Relaxed point defects in Ba3Mo2O9 (R-3c)

Each is one defect in a periodic cell, named by the atoms that it adds and removes. Nearby atoms may have rearranged, and its site needn't be the most stable one. Unless it was free, the lattice is the bulk crystal's, which may come from another functional.

One interstitial Ag atom (AgBa12Mo8O36, charge +1), loosely relaxed in r2SCAN:
57
Lattice="-5.0657 -8.774 0 -10.1313 0 0 0 -5.8493 -9.2916" pbc="T T T"
Mo -5.118 -8.712 -8.955
O -5.914 -10.142 -8.236
Ba -8.506 -8.781 -8.174
O -3.492 -8.728 -8.19
O -5.902 -7.3 -8.2
Ba -3.384 -5.801 -8.191
O -5.826 -13.164 -8.096
O -10.939 -12.954 -8.113
O -8.673 -11.699 -8.114
O -10.958 -7.226 -8.068
O -10.912 -10.404 -8.026
O -8.496 -5.899 -7.991
Ba -13.427 -11.58 -7.645
Mo -10.148 -5.817 -7.317
Mo -10.057 -11.621 -6.635
O -4.219 -4.334 -5.963
Ba -6.803 -5.83 -5.861
O -1.479 -5.794 -5.863
O -11.644 -11.699 -5.77
Ba -6.68 -11.646 -5.85
O -9.242 -10.246 -5.848
Ba -11.765 -8.69 -5.795
O -4.199 -7.352 -5.824
O -9.423 -7.118 -5.786
O -9.348 -4.54 -5.807
O -4.274 -10.154 -5.676
O -6.67 -8.72 -5.734
Mo -5.051 -8.668 -4.96
Mo -10.099 -5.857 -4.345
Ba -3.347 -5.725 -3.926
O -10.998 -7.208 -3.587
O -10.929 -4.432 -3.631
O -5.917 -10.112 -3.533
O -13.762 -8.909 -3.493
Ba -8.397 -8.779 -3.532
O -5.719 -7.502 -3.513
O -8.491 -5.862 -3.547
Ba -8.454 -2.922 -3.526
O -10.968 -10.242 -3.449
O -3.479 -2.895 -3.446
O -5.87 -4.319 -3.337
Mo -5.091 -2.851 -2.66
Mo -5.148 -9.072 -2.07
O -6.751 -8.797 -1.305
O -9.499 -1.739 -1.299
Ba -11.809 -8.847 -1.224
Ba -7.037 -5.796 -1.202
O -4.265 -4.03 -1.154
O -6.576 -2.898 -1.161
O -4.381 -1.602 -1.183
O -14.258 -7.944 -1.106
O -9.419 -7.271 -1.08
Ag -4.114 -6.001 -1.133
O -11.847 -5.816 -1.091
Ba -1.806 -3.007 -1.125
O -9.418 -4.506 -0.985
Mo -10.272 -5.921 -0.264

One interstitial Ag atom (AgBa12Mo8O36, charge +3), loosely relaxed in r2SCAN:
57
Lattice="-5.0657 -8.774 0 -10.1313 0 0 0 -5.8493 -9.2916" pbc="T T T"
Mo -4.962 -8.681 -8.944
O -5.744 -10.307 -8.266
Ba -8.402 -8.922 -8.218
O -10.927 -7.178 -8.154
O -8.431 -5.761 -8.219
O -5.823 -13.172 -8.128
O -8.614 -11.706 -8.087
O -3.404 -8.79 -8.109
O -5.908 -7.458 -8.126
Ba -3.274 -5.707 -8.111
O -10.819 -10.389 -7.99
O -10.835 -12.963 -7.931
Ba -13.134 -11.577 -7.539
Mo -9.955 -5.918 -7.354
Mo -9.915 -11.69 -6.528
O -9.348 -7.135 -6.017
Ba -6.598 -11.666 -5.888
Ba -11.734 -8.681 -5.853
Ba -6.74 -5.83 -5.863
O -1.434 -5.79 -5.89
O -9.368 -4.538 -5.891
O -9.12 -10.239 -5.842
O -6.597 -8.813 -5.819
O -4.191 -7.307 -5.797
O -4.044 -4.312 -5.781
O -11.494 -11.657 -5.654
O -4.161 -10.121 -5.575
Mo -5.032 -8.636 -4.988
Mo -10.277 -5.765 -4.436
O -8.574 -5.851 -3.833
O -10.968 -7.229 -3.672
Ba -8.474 -8.867 -3.649
O -5.892 -7.496 -3.616
O -10.978 -4.4 -3.554
Ba -3.44 -5.828 -3.476
Ba -8.544 -2.848 -3.492
O -10.975 -10.276 -3.36
O -5.874 -10.068 -3.441
O -13.783 -8.697 -3.407
O -5.956 -4.371 -3.443
O -3.55 -2.98 -3.204
Mo -5.242 -2.968 -2.619
Mo -5.203 -8.898 -2.089
Ba -7.34 -5.934 -1.722
O -4.334 -7.333 -1.353
O -6.778 -8.665 -1.287
Ba -11.909 -8.745 -1.215
O -6.532 -3.011 -1.151
O -9.411 -1.412 -1.216
O -4.3 -4.39 -1.116
Ba -1.738 -2.995 -1.115
O -9.525 -7.298 -0.994
O -9.478 -4.516 -1.042
O -4.321 -1.765 -1.046
O -11.919 -5.879 -0.867
Mo -10.285 -5.886 -0.166
Ag -5.075 -5.962 -0.126

One interstitial Ag atom (AgBa12Mo8O36, charge -1), loosely relaxed in r2SCAN:
57
Lattice="-5.0657 -8.774 0 -10.1313 0 0 0 -5.8493 -9.2916" pbc="T T T"
Mo -5.225 -8.7 -9.251
O -3.443 -8.497 -8.639
Ba -13.399 -12.002 -8.426
O -5.972 -10.125 -8.407
O -5.891 -7.315 -8.346
O -10.898 -13.006 -8.219
O -8.651 -11.736 -8.208
O -10.877 -10.444 -8.235
Ba -3.372 -5.805 -8.186
Ba -8.507 -8.821 -8.106
O -5.827 -13.219 -8.006
O -10.958 -7.309 -7.993
O -8.519 -5.929 -8.007
Mo -10.157 -5.895 -7.25
Ag -4.004 -9.483 -6.962
Mo -10.223 -11.756 -6.742
O -11.831 -11.701 -5.982
O -9.371 -10.351 -6
O -4.338 -4.382 -5.979
Ba -6.776 -11.678 -5.83
O -9.394 -7.186 -5.766
Ba -6.747 -5.998 -5.804
O -1.478 -5.843 -5.796
O -9.336 -4.648 -5.779
O -6.707 -8.786 -5.612
Ba -11.602 -8.707 -5.601
O -4.283 -7.419 -5.565
O -4.523 -10.481 -5.31
Mo -5.126 -8.781 -4.539
Mo -10.07 -5.792 -4.327
O -3.404 -3.036 -3.655
O -10.895 -10.319 -3.562
O -10.909 -4.408 -3.569
O -10.911 -7.206 -3.547
Ba -3.354 -5.926 -3.542
O -8.478 -5.844 -3.516
O -5.929 -4.314 -3.495
O -13.529 -8.84 -3.421
Ba -8.367 -8.72 -3.429
O -5.934 -7.338 -3.41
Ba -8.392 -2.939 -3.419
O -6.088 -10.117 -3.28
Mo -4.964 -2.951 -2.839
Mo -5.065 -8.808 -2.046
O -4.365 -1.619 -1.437
Ba -11.801 -8.775 -1.331
O -4.203 -7.327 -1.282
O -4.362 -4.19 -1.348
O -6.589 -2.829 -1.289
Ba -6.686 -5.895 -1.23
O -11.691 -5.83 -1.176
Ba -1.659 -2.912 -1.237
O -9.333 -1.461 -1.219
O -6.672 -8.683 -1.117
O -9.321 -7.289 -1.124
O -9.233 -4.447 -1.141
Mo -10.067 -5.835 -0.38

One interstitial Ag atom (AgBa12Mo8O36, charge -3), relaxed in r2SCAN:
57
Lattice="-5.0657 -8.774 0 -10.1313 0 0 0 -5.8493 -9.2916" pbc="T T T"
Mo -5.227 -8.695 -9.246
O -3.437 -8.539 -8.647
Ba -13.443 -12.11 -8.362
O -5.975 -10.113 -8.404
O -5.851 -7.295 -8.351
O -10.92 -12.988 -8.187
O -8.654 -11.743 -8.213
O -10.862 -10.43 -8.249
Ba -8.58 -8.703 -8.136
Ba -3.252 -5.828 -8.117
O -10.925 -7.317 -7.952
O -8.505 -5.975 -8.042
O -5.834 -13.156 -7.823
Ag -3.98 -9.521 -6.951
Mo -10.134 -5.862 -7.049
Mo -10.224 -11.74 -6.75
O -11.815 -11.598 -5.971
O -9.343 -10.344 -6.018
O -4.354 -4.363 -5.963
Ba -6.836 -11.595 -5.836
O -9.329 -7.304 -5.759
Ba -6.766 -6.022 -5.826
O -1.674 -5.977 -5.768
O -9.039 -4.582 -5.8
O -6.708 -8.796 -5.638
Ba -11.59 -8.685 -5.596
O -4.317 -7.437 -5.602
O -4.529 -10.491 -5.271
Mo -5.138 -8.791 -4.55
Mo -10.108 -5.793 -4.501
O -10.912 -4.341 -3.733
O -3.398 -3.046 -3.653
O -10.898 -10.333 -3.555
Ba -3.307 -5.953 -3.566
O -10.895 -7.241 -3.521
O -8.482 -5.891 -3.539
O -5.914 -4.323 -3.497
Ba -8.388 -3.076 -3.49
O -13.547 -8.79 -3.426
Ba -8.427 -8.611 -3.428
O -5.888 -7.335 -3.412
O -6.184 -10.051 -3.278
Mo -4.954 -2.954 -2.841
Mo -5.07 -8.816 -2.038
Ba -11.806 -8.756 -1.352
O -4.376 -4.19 -1.352
O -4.353 -1.63 -1.438
O -4.215 -7.326 -1.267
Ba -1.663 -2.912 -1.256
O -6.59 -2.822 -1.281
O -9.355 -1.51 -1.307
Ba -6.701 -5.9 -1.248
O -11.708 -5.816 -1.16
O -9.235 -4.46 -1.157
O -6.672 -8.632 -1.093
O -9.347 -7.316 -1.069
Mo -10.076 -5.832 -0.381

One interstitial Ag atom (AgBa12Mo8O36, charge -2, atomic moments summing to 0.9 μB), loosely relaxed in r2SCAN:
57
Lattice="-5.0657 -8.774 0 -10.1313 0 0 0 -5.8493 -9.2916" pbc="T T T"
O -3.405 -8.439 -8.608
O -6.031 -10.109 -8.467
Ba -13.405 -11.974 -8.435
O -5.894 -7.324 -8.355
O -10.898 -13.004 -8.22
O -8.662 -11.729 -8.208
O -10.885 -10.442 -8.246
Ba -3.413 -5.821 -8.218
Ba -8.432 -8.792 -8.149
O -5.838 -13.204 -8.004
O -10.945 -7.3 -7.998
O -8.527 -5.898 -8.001
Mo -10.17 -5.882 -7.25
Ag -4.083 -9.469 -7.009
Mo -10.208 -11.748 -6.743
O -11.825 -11.697 -5.999
O -9.36 -10.336 -6.018
O -4.327 -4.374 -5.974
Ba -6.787 -11.675 -5.791
O -9.395 -7.183 -5.769
Ba -6.729 -6.021 -5.833
O -1.477 -5.844 -5.798
O -9.336 -4.646 -5.769
O -6.7 -8.796 -5.589
Ba -11.631 -8.711 -5.625
O -4.258 -7.417 -5.515
O -4.522 -10.472 -5.337
Mo -5.114 -8.778 -4.521
Mo -10.062 -5.811 -4.327
O -10.881 -10.325 -3.611
O -10.908 -7.225 -3.555
O -10.914 -4.428 -3.571
O -3.408 -3.012 -3.573
O -8.475 -5.853 -3.512
Ba -3.355 -5.88 -3.501
O -5.91 -4.349 -3.48
O -13.528 -8.892 -3.401
Ba -8.384 -8.757 -3.43
O -5.958 -7.354 -3.397
Ba -8.395 -2.939 -3.431
O -6.048 -10.145 -3.279
Mo -5.016 -2.945 -2.762
Mo -5.065 -8.813 -2.035
O -4.354 -1.528 -1.425
Ba -11.79 -8.813 -1.298
O -4.197 -7.341 -1.285
O -4.262 -4.273 -1.308
O -6.655 -2.798 -1.346
O -11.691 -5.853 -1.188
Ba -6.696 -5.894 -1.229
O -9.248 -4.44 -1.152
Ba -1.674 -2.914 -1.228
O -9.352 -1.465 -1.185
O -6.68 -8.703 -1.115
O -9.301 -7.266 -1.128
Mo -10.073 -5.826 -0.382
Mo -5.168 -2.875 -0.041

One interstitial Ag atom (AgBa12Mo8O36, atomic moments summing to 0.9 μB), loosely relaxed in r2SCAN:
57
Lattice="-5.0657 -8.774 0 -10.1313 0 0 0 -5.8493 -9.2916" pbc="T T T"
Mo -5.22 -8.711 -9.257
O -3.431 -8.518 -8.648
Ba -13.388 -12.006 -8.412
O -5.951 -10.139 -8.407
O -5.883 -7.331 -8.347
O -10.892 -13.016 -8.217
O -8.651 -11.732 -8.202
O -10.878 -10.45 -8.235
Ba -3.4 -5.816 -8.161
Ba -8.494 -8.829 -8.099
O -5.834 -13.23 -8.016
O -10.957 -7.316 -7.992
O -8.525 -5.92 -8.003
Mo -10.166 -5.9 -7.248
Ag -3.961 -9.5 -6.967
Mo -10.218 -11.742 -6.743
O -11.836 -11.695 -5.992
O -9.368 -10.344 -5.99
O -4.339 -4.37 -5.974
Ba -6.789 -11.727 -5.866
O -9.388 -7.178 -5.763
Ba -6.789 -5.923 -5.822
O -1.482 -5.85 -5.793
O -9.349 -4.633 -5.777
O -6.722 -8.781 -5.658
Ba -11.576 -8.708 -5.61
O -4.317 -7.377 -5.599
O -4.569 -10.456 -5.315
Mo -5.152 -8.735 -4.664
Mo -10.069 -5.791 -4.323
O -3.395 -2.998 -3.651
O -10.915 -10.317 -3.558
O -10.914 -4.407 -3.568
O -10.91 -7.209 -3.548
Ba -3.351 -5.923 -3.533
O -8.472 -5.845 -3.522
O -5.917 -4.319 -3.507
O -13.629 -8.835 -3.401
Ba -8.372 -8.724 -3.435
O -5.903 -7.419 -3.397
Ba -8.405 -2.918 -3.43
O -6.001 -10.046 -3.246
Mo -4.968 -2.946 -2.85
Mo -5.059 -8.833 -1.939
O -4.355 -4.193 -1.365
O -4.367 -1.62 -1.437
Ba -11.761 -8.778 -1.333
O -4.209 -7.346 -1.274
Ba -1.683 -2.97 -1.251
O -6.584 -2.849 -1.293
O -11.689 -5.852 -1.175
Ba -6.699 -5.863 -1.239
O -6.643 -8.698 -1.076
O -9.296 -7.289 -1.124
O -9.244 -4.448 -1.142
O -9.31 -1.445 -1.141
Mo -10.062 -5.844 -0.378

One interstitial Ag atom (AgBa12Mo8O36, charge +2, atomic moments summing to 0.9 μB), loosely relaxed in r2SCAN:
57
Lattice="-5.0657 -8.774 0 -10.1313 0 0 0 -5.8493 -9.2916" pbc="T T T"
Mo -4.978 -8.671 -8.945
O -5.804 -10.211 -8.269
Ba -8.401 -8.901 -8.207
O -5.907 -7.399 -8.151
O -8.44 -5.784 -8.19
O -8.624 -11.705 -8.082
O -3.406 -8.767 -8.121
O -10.928 -7.211 -8.13
Ba -3.289 -5.727 -8.115
O -5.867 -13.228 -8.045
O -10.83 -10.392 -7.998
O -10.846 -12.961 -7.938
Ba -13.151 -11.583 -7.564
Mo -9.989 -5.91 -7.346
Mo -9.925 -11.7 -6.534
O -9.372 -7.135 -5.97
Ba -6.603 -11.672 -5.874
Ba -6.759 -5.852 -5.86
O -9.378 -4.538 -5.867
O -9.141 -10.243 -5.848
O -6.613 -8.799 -5.797
Ba -11.732 -8.689 -5.827
O -4.193 -7.314 -5.798
O -1.454 -5.837 -5.83
O -4.053 -4.319 -5.782
O -11.512 -11.666 -5.668
O -4.192 -10.145 -5.641
Mo -5.021 -8.659 -4.992
Mo -10.271 -5.79 -4.412
O -8.561 -5.859 -3.805
Ba -8.454 -8.868 -3.64
O -5.858 -7.487 -3.605
O -10.952 -7.243 -3.614
O -5.854 -10.067 -3.469
O -13.761 -8.765 -3.478
Ba -3.444 -5.846 -3.469
O -10.973 -4.411 -3.54
Ba -8.528 -2.841 -3.513
O -10.967 -10.266 -3.368
O -5.928 -4.367 -3.437
O -3.53 -2.925 -3.264
Mo -5.208 -2.955 -2.62
Mo -5.169 -8.891 -2.08
Ba -7.317 -5.915 -1.702
O -4.264 -7.423 -1.385
O -6.77 -8.693 -1.304
Ba -11.882 -8.774 -1.201
O -6.549 -2.965 -1.174
O -9.401 -1.445 -1.234
O -4.285 -4.276 -1.146
Ba -1.758 -2.972 -1.134
O -4.331 -1.711 -1.062
O -9.511 -7.281 -0.982
O -9.469 -4.505 -1.041
O -11.92 -5.869 -0.882
Mo -10.288 -5.866 -0.172
Ag -5.067 -5.976 -0.146

One interstitial Na atom (Ba12Mo8NaO36, charge +1), loosely relaxed in r2SCAN:
57
Lattice="-5.0657 -8.774 0 -10.1313 0 0 0 -5.8493 -9.2916" pbc="T T T"
Mo -5.037 -8.802 -8.99
O -5.871 -10.24 -8.275
Ba -8.425 -8.849 -8.18
O -3.438 -8.822 -8.183
O -5.913 -7.434 -8.235
Ba -3.349 -5.793 -8.152
O -8.645 -11.689 -8.078
O -10.934 -7.234 -8.055
O -8.485 -5.765 -8.141
O -5.934 -13.262 -7.957
O -10.866 -12.968 -7.998
O -10.854 -10.396 -8.019
Ba -13.2 -11.586 -7.653
Mo -10.046 -5.876 -7.293
Mo -9.958 -11.689 -6.566
O -9.375 -7.118 -5.881
Ba -6.645 -11.689 -5.822
O -9.187 -10.248 -5.838
O -6.645 -8.767 -5.756
Ba -11.726 -8.693 -5.783
O -4.207 -7.327 -5.819
Ba -6.772 -5.857 -5.842
O -9.378 -4.528 -5.823
O -4.112 -4.331 -5.821
O -11.575 -11.662 -5.737
O -4.245 -10.172 -5.72
O -1.461 -5.859 -5.732
Mo -5.014 -8.691 -5.005
Mo -10.225 -5.807 -4.342
O -8.519 -5.852 -3.7
O -13.729 -8.814 -3.569
Ba -8.419 -8.817 -3.58
O -5.804 -7.461 -3.576
O -5.845 -10.042 -3.491
O -10.925 -7.24 -3.532
Ba -3.443 -5.856 -3.486
O -10.935 -4.405 -3.504
O -5.901 -4.328 -3.464
Ba -8.492 -2.82 -3.522
O -10.939 -10.252 -3.389
O -3.48 -2.914 -3.359
Mo -5.128 -2.929 -2.638
Mo -5.137 -8.849 -2.073
Ba -7.174 -5.756 -1.573
O -4.152 -7.491 -1.43
O -6.73 -8.653 -1.272
O -9.407 -1.457 -1.261
Ba -11.84 -8.829 -1.172
O -4.376 -4.253 -1.191
O -6.603 -2.945 -1.219
Ba -1.789 -2.945 -1.158
O -4.335 -1.691 -1.124
O -9.447 -7.24 -1.007
O -9.443 -4.475 -1.027
O -11.9 -5.837 -0.932
Mo -10.274 -5.857 -0.205
Na -4.994 -6.113 -0.12

One interstitial Na atom (Ba12Mo8NaO36, charge -1), loosely relaxed in r2SCAN:
57
Lattice="-5.0657 -8.774 0 -10.1313 0 0 0 -5.8493 -9.2916" pbc="T T T"
Na -10.124 -5.85 -9.206
Mo -5.065 -8.781 -9.043
O -5.893 -10.178 -8.288
O -3.439 -8.786 -8.296
O -5.87 -7.364 -8.303
O -10.87 -12.984 -8.075
Ba -13.497 -11.775 -8.052
O -8.647 -11.689 -8.074
O -10.876 -10.414 -8.079
Ba -3.314 -5.805 -8.062
Ba -8.508 -8.744 -8.048
O -5.894 -13.231 -7.789
O -10.931 -7.254 -7.791
O -8.512 -5.831 -7.779
Mo -10.129 -5.847 -6.721
Mo -10.127 -11.704 -6.629
O -4.277 -7.338 -5.954
O -11.752 -11.684 -5.855
O -9.307 -10.303 -5.851
O -4.231 -10.17 -5.943
O -6.705 -8.788 -5.921
O -4.265 -4.343 -5.853
Ba -6.769 -11.746 -5.763
Ba -11.761 -8.76 -5.764
Ba -6.788 -5.804 -5.752
O -9.303 -7.304 -5.597
O -1.671 -5.863 -5.586
O -9.315 -4.384 -5.591
Mo -5.058 -8.764 -5.247
Mo -10.135 -5.85 -4.239
O -13.713 -8.758 -3.755
O -5.802 -10.073 -3.739
O -5.819 -7.484 -3.738
Ba -8.456 -8.761 -3.523
Ba -3.357 -5.847 -3.506
Ba -8.455 -2.944 -3.513
O -10.967 -10.294 -3.439
O -10.956 -7.285 -3.411
O -8.473 -5.85 -3.436
O -10.971 -4.428 -3.414
O -5.866 -4.347 -3.433
O -3.439 -2.908 -3.436
Mo -5.07 -2.921 -2.68
Mo -5.074 -8.777 -2.405
O -6.653 -8.786 -1.467
O -4.28 -7.401 -1.474
O -9.325 -1.365 -1.474
Ba -11.758 -8.792 -1.185
Ba -6.766 -5.785 -1.184
O -4.319 -4.209 -1.224
Ba -1.742 -2.958 -1.188
O -6.553 -2.934 -1.229
O -4.328 -1.635 -1.232
O -9.308 -7.251 -0.99
O -11.77 -5.855 -0.998
O -9.321 -4.424 -1.002
Mo -10.136 -5.839 -0.255

One interstitial Na atom (Ba12Mo8NaO36, charge -3), loosely relaxed in r2SCAN:
57
Lattice="-5.0657 -8.774 0 -10.1313 0 0 0 -5.8493 -9.2916" pbc="T T T"
Na -5.058 -14.599 -9.278
Mo -5.028 -8.744 -9.02
O -5.85 -10.166 -8.301
O -3.412 -8.726 -8.257
O -5.89 -7.354 -8.289
O -10.878 -10.402 -8.072
O -10.839 -12.967 -8.047
Ba -13.506 -11.74 -8.023
O -8.631 -11.65 -8.041
Ba -8.46 -8.715 -8.034
Ba -3.303 -5.791 -8.03
O -5.878 -13.208 -7.809
O -10.908 -7.239 -7.789
O -8.498 -5.794 -7.806
Mo -10.113 -5.827 -6.744
Mo -10.103 -11.681 -6.608
O -11.732 -11.678 -5.845
Ba -6.71 -11.664 -5.77
O -9.325 -10.253 -5.841
O -4.189 -10.147 -5.844
O -6.697 -8.796 -5.84
Ba -11.828 -8.747 -5.771
O -4.261 -7.294 -5.824
Ba -6.744 -5.842 -5.763
O -4.222 -4.298 -5.82
O -9.235 -7.249 -5.608
O -1.654 -5.831 -5.609
O -9.313 -4.354 -5.612
Mo -5.052 -8.745 -5.002
Mo -10.114 -5.822 -4.262
O -5.852 -10.212 -3.661
O -13.51 -8.736 -3.653
O -5.928 -7.316 -3.654
Ba -8.429 -8.739 -3.51
Ba -3.338 -5.825 -3.5
Ba -8.459 -2.902 -3.501
O -10.934 -10.263 -3.429
O -10.903 -7.27 -3.438
O -8.469 -5.762 -3.425
O -10.977 -4.416 -3.425
O -5.841 -4.314 -3.444
O -3.435 -2.87 -3.409
Mo -5.07 -2.899 -2.653
Mo -5.051 -8.74 -2.519
O -6.673 -8.779 -1.466
O -4.262 -7.331 -1.474
O -9.294 -1.364 -1.458
Ba -11.86 -8.772 -1.236
Ba -6.707 -5.853 -1.24
O -4.288 -4.166 -1.204
O -6.537 -2.921 -1.23
Ba -1.663 -2.828 -1.246
O -4.331 -1.601 -1.192
O -9.291 -7.22 -0.958
O -11.755 -5.848 -0.997
O -9.312 -4.403 -0.984
Mo -10.135 -5.809 -0.242

One interstitial Na atom (Ba12Mo8NaO36, charge -2, atomic moments summing to 0.9 μB), loosely relaxed in r2SCAN:
57
Lattice="-5.0657 -8.774 0 -10.1313 0 0 0 -5.8493 -9.2916" pbc="T T T"
Na -5.055 -14.597 -9.282
Mo -5.032 -8.746 -9.02
O -5.85 -10.167 -8.29
O -3.411 -8.727 -8.263
O -5.889 -7.353 -8.288
O -10.839 -12.966 -8.052
O -10.874 -10.398 -8.073
Ba -8.458 -8.736 -8.055
Ba -13.486 -11.718 -8.044
O -8.63 -11.647 -8.046
Ba -3.332 -5.79 -8.049
O -5.881 -13.217 -7.803
O -10.9 -7.226 -7.795
O -8.509 -5.787 -7.799
Mo -10.115 -5.821 -6.773
Mo -10.103 -11.678 -6.61
O -4.195 -10.14 -5.874
O -6.696 -8.783 -5.855
O -4.264 -7.303 -5.867
O -11.734 -11.678 -5.848
Ba -6.726 -11.673 -5.769
O -9.321 -10.251 -5.843
Ba -11.805 -8.744 -5.771
Ba -6.746 -5.824 -5.759
O -4.221 -4.3 -5.828
O -9.273 -7.221 -5.588
O -1.613 -5.848 -5.58
O -9.335 -4.383 -5.583
Mo -5.049 -8.746 -5.064
Mo -10.117 -5.822 -4.193
O -5.834 -10.19 -3.685
O -13.546 -8.72 -3.683
O -5.897 -7.34 -3.675
Ba -8.421 -8.755 -3.51
Ba -3.365 -5.829 -3.497
Ba -8.442 -2.889 -3.498
O -10.937 -10.263 -3.426
O -10.901 -7.263 -3.394
O -8.472 -5.781 -3.408
O -10.974 -4.428 -3.39
O -5.848 -4.315 -3.438
O -3.433 -2.878 -3.41
Mo -5.068 -2.901 -2.654
Mo -5.052 -8.745 -2.501
O -6.662 -8.781 -1.473
O -4.268 -7.342 -1.471
O -9.29 -1.352 -1.465
Ba -11.835 -8.775 -1.215
Ba -6.705 -5.835 -1.214
O -4.291 -4.169 -1.202
O -6.537 -2.922 -1.224
Ba -1.684 -2.843 -1.225
O -4.329 -1.601 -1.194
O -9.287 -7.218 -0.965
O -11.755 -5.847 -0.995
O -9.313 -4.401 -0.992
Mo -10.131 -5.809 -0.244

One interstitial Na atom (Ba12Mo8NaO36, atomic moments summing to 0.9 μB), loosely relaxed in r2SCAN:
57
Lattice="-5.0657 -8.774 0 -10.1313 0 0 0 -5.8493 -9.2916" pbc="T T T"
Na -10.126 -5.851 -9.253
Mo -5.064 -8.78 -9.042
O -5.885 -10.183 -8.286
O -3.437 -8.779 -8.291
O -5.876 -7.367 -8.297
O -10.871 -12.985 -8.071
Ba -13.471 -11.736 -8.082
O -8.646 -11.689 -8.07
O -10.878 -10.413 -8.075
Ba -8.487 -8.785 -8.079
Ba -3.363 -5.801 -8.092
O -5.885 -13.243 -7.799
O -10.923 -7.243 -7.798
O -8.527 -5.832 -7.793
Mo -10.131 -5.848 -6.792
Mo -10.128 -11.703 -6.623
O -4.236 -10.182 -5.95
O -4.263 -7.339 -5.96
O -11.757 -11.691 -5.856
O -9.314 -10.293 -5.855
O -6.709 -8.783 -5.936
O -4.255 -4.341 -5.854
Ba -6.773 -11.744 -5.77
Ba -11.763 -8.768 -5.769
Ba -6.786 -5.801 -5.76
O -9.339 -7.224 -5.555
O -9.35 -4.466 -5.551
O -1.584 -5.858 -5.546
Mo -5.06 -8.766 -5.269
Mo -10.136 -5.851 -4.115
O -5.803 -10.074 -3.758
O -13.711 -8.758 -3.772
O -5.821 -7.486 -3.76
Ba -8.437 -8.8 -3.537
Ba -3.402 -5.842 -3.523
Ba -8.429 -2.908 -3.528
O -10.96 -10.287 -3.435
O -10.951 -7.274 -3.365
O -8.489 -5.852 -3.381
O -10.958 -4.436 -3.366
O -5.873 -4.342 -3.431
O -3.438 -2.914 -3.434
Mo -5.069 -2.919 -2.675
Mo -5.073 -8.777 -2.43
O -6.653 -8.789 -1.489
O -4.286 -7.398 -1.496
O -9.323 -1.364 -1.495
Ba -11.768 -8.807 -1.166
Ba -6.752 -5.787 -1.168
O -4.318 -4.208 -1.221
O -6.554 -2.933 -1.224
Ba -1.749 -2.944 -1.169
O -4.328 -1.633 -1.226
O -9.314 -7.252 -0.992
O -11.769 -5.851 -0.998
O -9.32 -4.427 -1.001
Mo -10.136 -5.839 -0.252

One interstitial Li atom (Ba12LiMo8O36, charge +1), loosely relaxed in r2SCAN:
57
Lattice="-5.0657 -8.774 0 -10.1313 0 0 0 -5.8493 -9.2916" pbc="T T T"
Mo -5.054 -8.769 -9.051
O -5.935 -10.215 -8.368
O -5.953 -7.431 -8.268
O -10.864 -10.434 -8.17
Ba -8.471 -8.819 -8.159
O -3.486 -8.826 -8.202
O -10.844 -12.996 -8.11
Ba -13.49 -11.712 -8.142
O -8.623 -11.691 -8.15
Li -6.862 -11.713 -8.146
O -8.555 -5.797 -8.079
Ba -3.414 -5.825 -8.12
O -11.007 -7.226 -8.022
O -5.953 -13.216 -7.911
Mo -10.122 -5.88 -7.232
Mo -10.143 -11.721 -6.662
O -11.761 -11.696 -5.898
O -9.333 -10.291 -5.931
O -9.403 -7.139 -5.862
Ba -6.814 -5.863 -5.866
O -4.216 -4.311 -5.884
Ba -11.806 -8.753 -5.801
O -4.279 -7.365 -5.754
O -9.432 -4.569 -5.754
O -4.279 -10.182 -5.733
O -6.711 -8.794 -5.736
O -1.501 -5.872 -5.686
Ba -6.791 -11.761 -5.426
Mo -5.085 -8.768 -4.984
Mo -10.173 -5.851 -4.302
O -8.487 -5.89 -3.64
O -5.842 -4.328 -3.562
O -5.819 -10.081 -3.487
O -13.735 -8.776 -3.489
Ba -8.43 -8.786 -3.504
O -5.832 -7.495 -3.511
O -10.898 -7.307 -3.548
Ba -3.409 -5.944 -3.466
Ba -8.481 -2.852 -3.521
O -10.915 -10.271 -3.446
O -10.931 -4.481 -3.43
O -3.424 -2.884 -3.351
Mo -5.109 -2.944 -2.69
Mo -5.08 -8.798 -2.007
Ba -6.794 -5.808 -1.57
O -6.713 -8.793 -1.268
O -4.306 -7.369 -1.252
O -6.569 -2.944 -1.31
Ba -11.796 -8.811 -1.188
O -4.349 -4.216 -1.232
O -9.333 -1.42 -1.233
O -9.318 -7.267 -1.063
O -11.766 -5.894 -1.084
O -9.308 -4.469 -1.119
Ba -1.749 -2.924 -1.127
O -4.355 -1.648 -1.132
Mo -10.14 -5.846 -0.334

One interstitial Li atom (Ba12LiMo8O36, charge -1), loosely relaxed in r2SCAN:
57
Lattice="-5.0657 -8.774 0 -10.1313 0 0 0 -5.8493 -9.2916" pbc="T T T"
Mo -5.045 -8.735 -8.992
O -5.842 -10.167 -8.25
O -3.415 -8.731 -8.242
O -5.886 -7.346 -8.232
O -10.849 -12.959 -8.073
Ba -13.456 -11.664 -8.12
O -8.628 -11.654 -8.079
O -10.866 -10.387 -8.101
Ba -8.428 -8.793 -8.139
Ba -3.415 -5.786 -8.108
O -5.843 -13.243 -7.953
O -10.894 -7.197 -7.986
O -8.559 -5.797 -7.95
Mo -10.142 -5.85 -7.021
Mo -10.108 -11.672 -6.619
O -11.74 -11.683 -5.865
O -9.332 -10.235 -5.87
Ba -6.7 -11.643 -5.781
O -4.212 -10.159 -5.778
Ba -11.849 -8.747 -5.781
O -4.232 -7.313 -5.792
Ba -6.737 -5.855 -5.776
O -4.207 -4.285 -5.847
O -6.711 -8.746 -5.744
O -9.36 -7.105 -5.669
O -1.483 -5.839 -5.671
O -9.39 -4.529 -5.63
Mo -5.052 -8.74 -4.943
Mo -10.097 -5.805 -4.153
O -5.858 -10.216 -3.581
O -13.513 -8.726 -3.591
O -5.864 -7.278 -3.582
Ba -8.412 -8.778 -3.482
O -10.896 -7.246 -3.465
Ba -3.394 -5.853 -3.475
Ba -8.419 -2.84 -3.47
O -10.922 -10.257 -3.385
O -8.477 -5.811 -3.421
O -10.963 -4.436 -3.427
O -5.879 -4.29 -3.424
O -3.435 -2.886 -3.408
Mo -5.054 -2.91 -2.629
Mo -5.058 -8.744 -2.45
O -6.635 -8.748 -1.355
O -4.258 -7.364 -1.336
O -9.3 -1.325 -1.335
Ba -11.873 -8.777 -1.196
Ba -6.667 -5.868 -1.183
O -4.303 -4.176 -1.188
O -6.537 -2.906 -1.171
Ba -1.674 -2.799 -1.178
O -4.313 -1.605 -1.158
O -9.313 -7.226 -1.009
O -11.745 -5.829 -1.033
O -9.301 -4.414 -1.039
Mo -10.125 -5.809 -0.269
Li -4.988 -8.7 -0.125
